Relaxed crystal structures

Mg5V2O10 (P21/m), no spin, relaxed in r2SCAN+U+rVV10:
{"group": "P2_1/m", "cell": {"a": 7.913, "b": 5.915, "c": 8.563, "beta": 106.57}, "sites": [["Mg", "2e", 0.022, 0.25, 0.2373], ["Mg", "2e", 0.4068, 0.25, 0.3431], ["Mg", "2e", 0.6376, 0.25, 0.1291], ["Mg", "4f", 0.1876, 0.5046, 0.5588], ["V", "2e", 0.1892, 0.25, 0.926], ["V", "2e", 0.6514, 0.25, 0.7109], ["O", "2e", 0.0196, 0.25, 0.4732], ["O", "2e", 0.0241, 0.25, 0.006], ["O", "2e", 0.3777, 0.25, 0.084], ["O", "2e", 0.4324, 0.25, 0.592], ["O", "2e", 0.6348, 0.25, 0.8969], ["O", "2e", 0.6477, 0.25, 0.3643], ["O", "4f", 0.179, 0.005, 0.8066], ["O", "4f", 0.2369, 0.504, 0.3213]]}

Mg5O2(AsO4)2 (P-1), no spin, relaxed in r2SCAN+U+rVV10:
{"group": "P-1", "cell": {"a": 5.203, "b": 6.257, "c": 6.226, "alpha": 101.4, "beta": 101.18, "gamma": 95.51}, "sites": [["Mg", "1a", 0, 0, 0], ["Mg", "2i", 0.1313, 0.659, 0.2502], ["Mg", "2i", 0.2604, 0.1101, 0.5597], ["As", "2i", 0.4266, 0.6714, 0.7828], ["O", "2i", 0.0188, 0.9483, 0.2862], ["O", "2i", 0.2222, 0.4331, 0.6698], ["O", "2i", 0.252, 0.3661, 0.149], ["O", "2i", 0.3252, 0.7988, 1.0105], ["O", "2i", 0.4071, 0.8061, 0.5643]]}
